Relaxed structures from a DFT study of In on Al's site near the interface of amorphous Al2O3 on amorphous InGaZn4O7

They can include metastable forms and reference structures, such as a clean host or a free molecule. Learned potentials proposed many of the starting structures, and made any amorphous part.

A periodic cell (Al103Ga22In23O310Zn88), relaxed in HSE06:
546
Lattice="11 11 0 -11 11 0 0 0 25.5228" pbc="T T T"
Zn 3.571 4.39 0.029
Al -7.38 12.344 0.023
Al 3.62 12.343 0.03
Zn 3.569 15.387 0.039
Zn 0.556 1.344 0.157
O -2.437 7.759 0.165
Zn 0.559 12.336 0.187
O -5.48 14.886 0.16
O 5.516 14.882 0.163
O -2.44 18.756 0.16
Al -0.309 4.588 0.321
Al -0.314 15.585 0.33
Zn 2.242 6.977 0.356
Zn -0.481 7.907 0.416
Zn -5.909 8.633 0.365
Zn 5.09 8.633 0.361
Zn 2.239 17.968 0.355
Zn -0.486 18.904 0.422
Ga -4.354 11.495 0.495
Ga 6.644 11.495 0.495
O -3.996 9.727 0.563
O 7.003 9.726 0.562
In -3.424 5.827 0.66
In -3.426 16.823 0.657
O -7.798 8.84 0.765
O 3.202 8.84 0.761
O 2.999 5.611 1.413
O -4.987 7.202 1.416
O 6.013 7.2 1.409
Zn -2.374 13.284 1.416
Zn 8.617 13.298 1.401
O 2.997 16.612 1.42
O -7.037 12.856 1.681
O 3.96 12.855 1.688
O -0.564 1.555 1.801
O -0.56 12.55 1.828
O -3.229 3.982 2.05
O -0.129 4.476 2.104
O 0.872 7.602 2.083
In 7.749 8.448 2.098
In -3.25 8.454 2.1
O -4.128 12.354 2.101
O 6.875 12.361 2.096
O -3.222 14.971 2.053
O -0.131 15.478 2.113
O 0.874 18.599 2.09
In -5.272 14.19 2.252
In 5.72 14.193 2.257
Zn 4.464 6.52 2.366
Zn 4.464 17.521 2.372
O -2.341 6.588 2.543
O -2.35 17.579 2.537
Zn 1.364 5.701 2.555
Zn -8.624 8.894 2.6
Zn 2.367 8.909 2.6
Zn 1.365 16.698 2.566
Zn -0.264 10.893 2.805
Zn 10.711 10.894 2.758
O -1.463 9.364 2.935
O -1.455 20.35 2.926
O -9.318 10.682 3.025
O 1.689 10.687 3.024
Ga -7.936 11.96 3.036
Ga 3.061 11.958 3.049
Zn 0.335 2.787 3.136
Zn 0.339 13.792 3.154
O -6.122 15.869 3.288
O 4.866 15.87 3.299
Zn -0.514 7.694 3.521
Zn -0.501 18.696 3.533
In -2.062 4.821 3.625
O -7.201 7.911 3.616
O 3.804 7.92 3.599
O -4.045 9.579 3.623
O 6.971 9.588 3.619
In -2.056 15.82 3.626
O 2.179 2.443 3.778
O -6.602 11.011 3.844
O 4.411 11.016 3.842
O 2.183 13.448 3.791
Zn -4.694 11.637 3.852
Zn 6.316 11.65 3.853
O -5.451 13.537 4.349
O 1.968 5.461 4.425
Zn -5.702 8.927 4.442
Zn 5.298 8.944 4.418
O 5.561 13.546 4.351
O 1.957 16.465 4.441
In 3.444 3.853 4.614
Ga -2.364 10.004 4.58
Ga 8.651 10.009 4.575
In 3.435 14.859 4.631
O -0.793 3.385 4.668
O -0.784 14.4 4.683
Zn -5.249 5.706 4.825
O 0.915 8.372 4.848
O -0.732 11.154 4.785
O 10.283 11.159 4.753
Zn -5.226 16.704 4.81
O 0.931 19.386 4.861
O -1.034 6.29 5.002
Zn 2.606 7.322 5.045
O -1.038 17.31 5.007
Zn -9.955 10.337 5.111
Zn 2.614 18.311 5.075
O -3.421 5.015 5.268
Zn 0.985 10.308 5.259
O 7.69 11.428 5.343
O -3.409 16.004 5.274
O -3.331 11.413 5.355
O 6.357 7.358 5.531
O -4.667 7.357 5.553
In 0.392 4.821 5.704
O -2.084 8.606 5.745
Zn 4.261 11.448 5.734
Zn -6.74 11.453 5.734
In 0.385 15.835 5.733
O -2.068 19.63 5.764
Ga -2.891 6.851 5.891
Zn -1.581 12.532 5.941
Zn 9.422 12.542 5.918
Ga -2.868 17.861 5.888
O -6.35 15.632 6.058
O 4.636 15.634 6.079
O -5.897 9.733 6.198
O 5.131 9.741 6.18
O -8.6 11.199 6.195
O 2.411 11.224 6.213
In -4.547 14.205 6.171
In 6.446 14.217 6.179
O 1.808 3.566 6.634
In -0.273 7.919 6.572
In -0.251 18.952 6.586
O 1.802 14.591 6.673
O 3.25 7.754 6.809
O 3.243 18.725 6.847
Zn -4.358 10.791 6.922
Zn 6.654 10.815 6.905
Zn 1.51 1.642 7.014
O -5.625 12.449 7.016
O 5.378 12.457 7.011
Zn 1.525 12.667 7.034
O -2.81 13.45 7.146
O 8.193 13.461 7.141
Zn -5.683 8.126 7.235
Zn 5.322 8.128 7.199
O 0.562 6.15 7.387
O 0.697 9.499 7.428
O 0.552 17.166 7.412
Zn -8.25 9.58 7.455
Zn 2.74 9.585 7.478
O -0.305 1.453 7.582
O -0.295 12.479 7.6
O 0.744 20.426 7.555
O -2.269 6.896 7.705
O -2.274 17.91 7.716
Zn 4.7 5.114 7.932
Zn 4.674 16.118 7.965
Zn 2.339 6.774 8.168
O -4.739 15.042 8.178
O 6.247 15.046 8.183
Zn 2.313 17.798 8.241
Zn -1.297 2.855 8.54
Ga 1.964 3.823 8.485
O -5.412 6.756 8.542
O 5.601 6.757 8.508
O -4.202 9.638 8.464
O 6.794 9.676 8.452
Ga 1.964 14.842 8.528
Zn 0.034 10.838 8.65
Zn -6.759 12.18 8.578
Zn 4.242 12.202 8.571
Zn -1.294 13.864 8.555
Zn 0.037 21.83 8.651
Zn -3.713 5.631 8.849
Zn -4.001 13.367 8.802
Zn 7.008 13.383 8.803
Zn -3.68 16.636 8.801
Zn -0.787 5.718 8.898
O -7.159 10.296 8.915
O 3.831 10.325 8.912
O -8.447 13.115 8.869
O 2.556 13.13 8.894
O 3.112 5.124 9.047
Zn -0.752 16.731 8.956
In -2.629 8.494 9.149
In 8.346 8.523 9.127
O 3.108 16.13 9.111
O -2.228 4.475 9.35
O -2.214 15.477 9.343
O 0.372 3.997 9.352
O 0.391 15.021 9.423
O 2.292 7.834 9.723
O -1.496 10.143 9.708
O 9.507 10.138 9.714
O -5.308 12.403 9.929
O 5.691 12.43 9.928
O 2.377 18.727 9.874
Zn -5.275 10.236 10.092
Zn 5.725 10.27 10.074
O -2.437 13.054 10.09
O 8.572 13.061 10.088
O -0.627 7.174 10.172
O -9.823 10.974 10.258
O 1.175 10.97 10.259
O -0.548 18.134 10.27
O -3.475 7.097 10.42
Zn -5.479 7.284 10.405
Zn 5.547 7.268 10.37
O -3.456 18.103 10.398
In -8.146 9.615 10.683
In 2.857 9.622 10.688
Ga -2.434 11.382 10.836
Ga 8.568 11.39 10.828
Ga 1.037 7.294 10.912
In -8.85 12.694 10.966
In 2.151 12.699 10.978
Ga -2.573 3.702 11.118
Zn 3.517 5.09 11.105
Ga -2.585 14.695 11.107
Ga 1.09 18.273 11.069
O -6.232 8.856 11.247
O 4.784 8.854 11.168
Zn 3.46 16.122 11.233
Zn 0.379 4.363 11.317
Zn -0.214 9.975 11.397
O -3.834 10.427 11.405
O 7.173 10.424 11.39
Ga -5.601 13.461 11.394
Ga 5.41 13.506 11.383
O -7.3 14.175 11.424
O -4.404 14.888 11.375
O 6.611 14.923 11.361
Zn 0.395 15.412 11.39
Zn -0.212 20.988 11.407
O 3.702 14.196 11.474
Zn -2.033 6.961 11.741
Zn -2.025 17.974 11.73
O -1.387 4.961 11.85
O 1.702 5.755 11.784
O -7.51 11.32 11.813
O 3.49 11.321 11.815
O -1.413 15.947 11.848
O 4.926 6.156 11.938
O -6.063 6.152 11.956
O 1.177 8.763 12.004
O 1.206 19.826 12.04
O 0.725 13.664 12.148
O 1.696 16.777 12.057
O 0.73 2.654 12.152
O -1.198 11.428 12.18
O 9.786 11.438 12.189
O -1.596 8.663 12.636
O -1.578 19.665 12.652
Zn -4.537 5.315 12.796
Zn -4.563 16.29 12.797
O -2.526 2.671 12.904
Zn 4.867 7.955 12.923
O -2.527 13.646 12.9
Zn -6.272 7.863 12.989
Zn -3.258 9.583 13.041
Zn 7.8 9.649 13.044
Ga -0.805 1.993 13.131
O -5.381 12.64 13.148
O 5.642 12.678 13.122
Ga -0.804 12.978 13.113
Al -6.878 11.487 13.415
Al 4.139 11.602 13.401
O -3.004 6.245 13.63
O -3.024 17.253 13.611
Zn 0.019 8.615 13.696
Zn 0.04 19.595 13.693
Zn -1.331 5.301 13.823
O 3.165 7.803 13.799
Zn -1.35 16.308 13.8
In 2.132 6.096 13.93
O 3.002 18.539 13.891
Al 1.997 17.084 14.042
O -4.653 8.33 14.111
O 6.395 8.404 14.1
Ga -3.859 13.421 14.13
Ga 7.128 13.437 14.13
Zn 1.555 13.738 14.145
Zn 4.317 14.292 14.1
Zn 1.588 2.606 14.19
O 3.176 12.717 14.246
Zn -6.625 14.114 14.18
O 2.732 15.456 14.242
O 0.22 17.694 14.241
O 2.791 4.224 14.3
O 0.123 6.745 14.32
O -6.758 9.951 14.337
O 0.17 1.249 14.448
O -0.431 3.763 14.416
O 4.286 10.118 14.371
O -7.809 12.549 14.353
O -0.433 14.794 14.402
O -4.795 15.056 14.366
O 6.189 15.081 14.358
O 0.168 12.309 14.459
O -3.79 10.643 14.631
O 7.245 10.713 14.616
O 1.247 9.705 14.803
Al 2.898 9.081 14.947
O 1.249 20.64 14.851
Al -3.446 7.317 14.996
Al -8.142 8.916 14.964
Al -3.435 18.337 14.975
Al -5.208 9.756 15.268
Al 5.832 9.831 15.266
Al -10.629 10.998 15.582
Al 0.361 11.04 15.568
O -3.197 12.89 15.791
O 7.818 12.925 15.788
O -2.033 7.871 15.904
O -1.96 18.817 15.858
O 4.305 5.651 15.998
O -1.279 10.443 15.974
O 9.716 10.418 15.97
Al -2.877 11.18 16.004
Al 8.153 11.22 16.004
O 4.34 16.697 16.029
O 1.813 17.018 15.997
Al -0.232 3.784 16.137
O 1.835 5.979 16.147
Al 0.217 6.703 16.123
Al -0.22 14.805 16.119
Al -5.106 15.79 16.065
Al 5.89 15.779 16.08
Al 0.184 17.731 16.062
Al 2.978 4.352 16.203
O -4.201 6.372 16.249
O -6.384 14.215 16.213
O 4.594 14.253 16.179
Al 2.957 15.455 16.159
O -4.26 17.413 16.196
O 1.485 3.228 16.315
O 1.504 14.27 16.274
O -0.901 5.429 16.621
O -7.828 8.413 16.609
O 3.163 8.484 16.564
O -5.669 11.156 16.575
O 5.36 11.192 16.586
O -0.88 16.44 16.618
O -4.688 8.884 16.716
O 6.402 8.935 16.697
O -3.608 4.168 17.005
Al -1.273 8.984 16.983
O -3.596 15.189 16.981
Al -1.282 19.965 16.981
O 0.331 8.216 17.074
O -10.104 11.525 17.093
O 0.922 11.556 17.069
Al 4.852 12.8 17.14
O 0.324 19.204 17.08
Al -6.149 12.758 17.165
O -1.146 2.884 17.274
O -1.151 13.92 17.253
Al 3.459 6.437 17.407
Al 3.502 17.501 17.422
Al 1.632 13.014 17.543
Al -3.029 13.565 17.527
Al 1.603 1.98 17.584
Al -2.458 5.378 17.561
Al 7.966 13.553 17.553
Al -2.416 16.357 17.574
O -3.266 10.974 17.739
O 7.754 11.041 17.744
Al -4.589 7.451 17.806
Al 6.401 7.46 17.768
Al 1.934 8.674 17.821
Al 1.912 19.655 17.846
O 3.06 15.736 17.945
O 3.103 4.677 17.982
Al -4.924 10.227 17.986
Al 6.1 10.259 17.991
O -7.719 12.523 17.972
O 3.295 12.539 17.958
O -4.808 13.341 18.23
O 6.174 13.351 18.233
O 5.004 6.553 18.41
O -5.99 6.565 18.455
O -3.233 17.594 18.545
O -3.233 6.6 18.589
O 2.42 7.212 18.621
O 2.405 18.197 18.638
O -1.502 9.438 18.686
O -1.521 20.441 18.678
O -8.784 10.03 18.861
O 2.217 10.043 18.852
O 1.096 13.946 18.937
O 1.09 2.926 18.977
Al -0.807 3.086 19.127
O -1.838 4.585 19.116
O -5.012 8.817 19.099
O 5.97 8.817 19.063
O -2.195 12.89 19.07
O 8.789 12.913 19.118
Al -0.797 14.075 19.11
O -1.837 15.575 19.128
Al -2.058 11.134 19.241
O -5.907 11.136 19.329
O 5.096 11.136 19.34
Al 8.946 11.153 19.252
Al -7.669 11.327 19.273
Al 3.335 11.342 19.262
Al 2.517 4.168 19.538
Al 2.509 15.191 19.499
Al -5.251 14.1 19.738
Al 5.74 14.105 19.743
O -4.554 4.697 20.074
O 1.133 5.302 20.067
Al -5.815 5.932 20.091
Al 5.179 5.939 20.056
Al -0.989 8.508 20.076
O -7.043 14.088 20.136
O 3.943 14.112 20.117
O -4.556 15.701 20.057
O 1.132 16.293 20.083
Al -1.002 19.515 20.069
Al -2.827 5.635 20.164
O 0.735 8.414 20.164
Al -2.841 16.638 20.156
O 0.722 19.41 20.162
Al 2.022 6.966 20.328
O -0.322 11.254 20.271
O 10.677 11.259 20.275
Al 2.023 17.958 20.344
Al -9.822 10.143 20.44
Al 1.183 10.15 20.427
O -1.665 7.002 20.474
O -1.701 18.017 20.459
O 3.57 5.568 20.634
Al -5.956 8.636 20.581
Al 5.044 8.646 20.562
O -3.235 10.81 20.564
O 7.758 10.808 20.562
O 3.565 16.578 20.646
O -8.55 11.412 20.806
O 2.451 11.423 20.798
Al -4.886 11.338 20.86
Al 6.109 11.348 20.878
O -0.47 14.023 20.947
O -0.487 3.045 20.967
O -7.685 8.329 20.984
O 3.319 8.329 20.972
O -5.148 7.153 21.203
O 5.854 7.155 21.174
O -5.07 13.063 21.159
O 5.901 13.071 21.163
Al 0.554 4.383 21.424
Al 0.568 15.353 21.429
Al -0.255 1.438 21.674
O -1.477 9.191 21.653
O -5.7 9.987 21.66
O 5.301 9.981 21.66
Al -0.252 12.424 21.674
O -1.474 20.194 21.653
Al -6.707 13.614 21.862
Al 4.251 13.632 21.856
O 2.168 3.777 22.03
O -2.636 5.558 22.03
O 2.187 14.759 22.048
O -2.627 16.552 22.023
O 1.838 6.639 22.133
O 1.835 17.638 22.144
Al -1.971 7.302 22.195
Al -2.588 10.49 22.232
Al 8.41 10.489 22.23
Al -1.976 18.299 22.188
O -10.051 10.073 22.372
O 0.948 10.083 22.366
Al 3.281 5.331 22.499
O -1.762 12.13 22.529
O 9.237 12.129 22.53
Al 3.28 16.333 22.514
Al -8.649 11.317 22.592
Al 2.349 11.322 22.587
Al 2.983 8.062 22.739
Al -8.02 8.062 22.751
O -7.033 12.14 22.781
O 3.958 12.148 22.779
O -6.287 15.072 22.824
O 4.71 15.08 22.826
O 1.072 1.62 22.932
O 1.067 12.621 22.935
O -0.223 4.836 22.962
O -3.368 7.936 23.01
O 7.628 7.938 22.998
O -4.157 11.317 22.998
O 6.837 11.323 22.985
O -0.217 15.813 22.962
Al -5.024 7.213 23.088
Al 5.976 7.213 23.071
O -6.789 6.821 23.17
O 4.216 6.819 23.151
Al -2.049 4.592 23.341
O -0.561 7.498 23.274
Al -2.046 15.587 23.339
O -0.566 18.49 23.268
Al -0.382 9.311 23.369
Al -5.928 10.558 23.384
Al 5.066 10.559 23.382
O -3.443 14.38 23.398
O 7.556 14.384 23.399
Al -0.387 20.305 23.37
O -7.739 9.84 23.483
O 3.26 9.841 23.475
Al -3.1 12.66 23.546
Al 7.895 12.663 23.54
Al 0.822 6.361 23.647
Al 0.816 17.354 23.651
Al 1.649 3.273 23.757
Al 1.643 14.266 23.773
O -2.032 9.948 23.896
O 8.962 9.944 23.894
Al -4.955 15.219 24
Al 6.042 15.217 24.003
O 2.281 5.09 24.078
O -5.247 8.864 24.084
O 5.753 8.862 24.081
O 2.273 16.089 24.089
O -4.462 5.877 24.217
O 1.942 7.867 24.208
O -4.46 16.879 24.205
O 1.934 18.867 24.215
Al -3.298 8.891 24.548
Al 7.695 8.886 24.544
O -7.988 13.735 24.754
O 3.011 13.735 24.764
Al -8.883 9.567 24.994
Al 2.122 9.569 24.989
O 0.39 3.17 25.076
O -1.924 4.745 25.12
O 0.303 9.535 25.077
O -5.951 11.405 25.078
O 5.048 11.405 25.076
O 0.389 14.163 25.095
O -1.925 15.743 25.118
O 0.296 20.535 25.081
O -2.986 12.475 25.268
O 8.01 12.472 25.261
O 0.349 6.155 25.414
O 0.341 17.153 25.418
O -8.826 11.319 25.481
O 2.176 11.318 25.48
